Relaxed point defects in Sb2Li3Na3 (P3m1)

Each is one defect in a periodic cell, named by the atoms that it adds and removes. Nearby atoms may have rearranged, and its site needn't be the most stable one. Unless it was free, the lattice is the bulk crystal's, which may come from another functional.

One interstitial H atom (HLi18Na18Sb12, charge +1), loosely relaxed in r2SCAN+rVV10:
49
Lattice="-9.7799 0 0 -2.445 -4.2348 -9.291 2.445 -12.7045 0" pbc="T T T"
Sb -9.763 -14.043 -9.267
Li -4.89 -8.469 -9.267
Li -7.331 -4.251 -9.266
Li -2.443 -4.331 -9.265
Sb -4.881 -14.115 -9.23
Li -7.261 -12.664 -9.184
Li -2.52 -12.67 -9.165
Sb -7.33 -9.878 -9.244
Sb -2.431 -9.89 -9.243
Li -9.781 -8.432 -9.201
Sb -9.772 -5.631 -9.242
Sb -4.878 -5.645 -9.231
H 0.061 -15.31 -8.015
Na -7.218 -15.575 -7.756
Na -2.529 -15.579 -7.753
Na -4.889 -11.258 -7.764
Na -2.441 -7.085 -7.776
Na -7.33 -7.047 -7.765
Na -9.776 -11.205 -7.745
Li -4.869 -14.078 -6.167
Li -7.311 -9.876 -6.213
Li -2.455 -9.885 -6.178
Li -9.803 -5.67 -6.189
Li -4.856 -5.671 -6.189
Li 0.004 -14.107 -6.013
Li -7.318 -12.715 -4.898
Li -2.442 -12.706 -4.865
Li -9.776 -8.485 -4.907
Li -4.878 -8.476 -4.897
Li -7.326 -4.245 -4.905
Li -2.436 -4.245 -4.923
Sb -4.889 -11.293 -4.769
Sb -0.004 -11.314 -4.759
Sb -7.337 -7.071 -4.758
Sb -2.445 -7.065 -4.791
Sb -9.786 -2.819 -4.776
Sb -4.886 -2.814 -4.773
Na -7.344 -9.906 -3.278
Na -4.899 -14.132 -3.193
Na -2.446 -9.85 -3.205
Na -0.045 -5.651 -3.216
Na -4.841 -5.644 -3.215
Na -2.434 -1.436 -3.138
Na -4.806 -11.314 -1.583
Na -0.061 -11.31 -1.572
Na -2.442 -7.067 -1.566
Na -7.325 -6.831 -1.615
Na -9.763 -2.856 -1.562
Na -4.892 -2.834 -1.56

One interstitial H atom (HLi36Na36Sb24, charge -1), relaxed in r2SCAN+rVV10:
97
Lattice="9.7799 0 -9.291 -4.89 8.4696 -9.291 4.89 8.4696 9.291" pbc="T T T"
Li 4.893 8.473 -14.201
Na 2.439 7.053 -12.468
Na 7.344 7.057 -12.471
Na 4.901 11.305 -12.481
Na 4.904 5.649 -10.83
Na 2.444 9.877 -10.831
Na 7.339 9.895 -10.834
Sb 4.914 2.823 -9.259
Li 2.453 4.226 -9.251
Li 9.782 8.482 -9.259
Sb -0.015 11.276 -9.264
Sb 9.773 11.319 -9.269
Li 2.434 12.697 -9.256
Sb 9.787 2.87 -9.201
Li 7.354 4.232 -9.23
Sb -2.41 7.032 -9.207
Sb 2.451 7.052 -9.233
Sb 7.341 7.071 -9.235
Li -0.012 8.452 -9.234
Li 4.891 8.47 -9.239
Sb 4.884 11.294 -9.238
Li 7.331 12.722 -9.239
Sb 7.296 15.516 -9.204
Na 7.412 1.374 -7.8
Na 4.899 5.636 -7.772
Na 9.822 5.682 -7.75
Na -2.52 9.828 -7.797
Na 2.429 9.883 -7.773
Na 7.347 9.896 -7.773
Na 4.858 14.118 -7.751
Na 9.774 14.202 -7.801
Na 0.008 5.597 -7.747
Li 4.896 2.798 -6.198
Li 9.787 2.855 -6.197
Li -2.421 7.038 -6.195
Li 2.445 7.049 -6.184
Li 7.34 7.06 -6.188
Li -0.034 11.294 -6.21
Li 4.885 11.29 -6.184
Li 9.798 11.317 -6.202
Li 7.312 15.514 -6.193
Li 2.446 4.224 -4.901
Li 7.343 4.239 -4.893
Li 0.002 8.466 -4.897
Li 4.892 8.47 -4.903
Li 9.791 8.479 -4.909
Li 2.437 12.709 -4.911
Li 7.334 12.71 -4.898
Sb 7.339 1.411 -4.759
Sb 4.898 5.648 -4.756
Sb -2.444 9.878 -4.763
Sb 2.446 9.87 -4.759
Sb 7.329 9.884 -4.757
Sb 9.782 14.115 -4.762
Sb 0.01 5.64 -4.727
Sb 9.78 5.656 -4.732
Sb 4.884 14.106 -4.732
Na 4.875 2.803 -3.189
Na 2.446 7.048 -3.179
Na 7.348 7.066 -3.185
Na -0.011 11.319 -3.201
Na 4.882 11.292 -3.179
Na 9.798 11.293 -3.187
Na 2.376 15.56 -3.15
Na 0.009 2.734 -3.127
Na 12.294 7.105 -3.141
Na 2.378 1.365 -1.597
Na 12.287 9.843 -1.594
Na 2.442 9.887 -1.551
Na 0.006 14.205 -1.6
Na -0.001 5.63 -1.535
Na 4.895 5.638 -1.55
Na 9.799 5.659 -1.536
Na 7.347 9.884 -1.546
Na 4.88 14.121 -1.534
Li 2.438 4.222 0.044
Sb 2.452 7.068 0.033
Sb 7.33 7.06 0.038
Sb 4.895 11.286 0.037
Li 2.44 12.712 0.039
Li 4.891 8.467 0.054
Li 9.789 8.467 0.06
Na 4.885 5.626 1.488
Na 2.431 9.899 1.487
Na 7.352 9.89 1.493
Li 2.571 7.141 3.135
Li 7.214 7.112 3.131
Li 4.895 11.148 3.148
Li 2.446 4.253 4.372
Li 9.773 8.463 4.382
Li 2.461 12.701 4.388
Sb 4.887 5.602 4.484
Sb 2.411 9.905 4.49
Sb 7.377 9.898 4.491
Li 4.895 8.468 4.999
H 4.893 8.464 6.896
Li 4.888 8.472 8.786
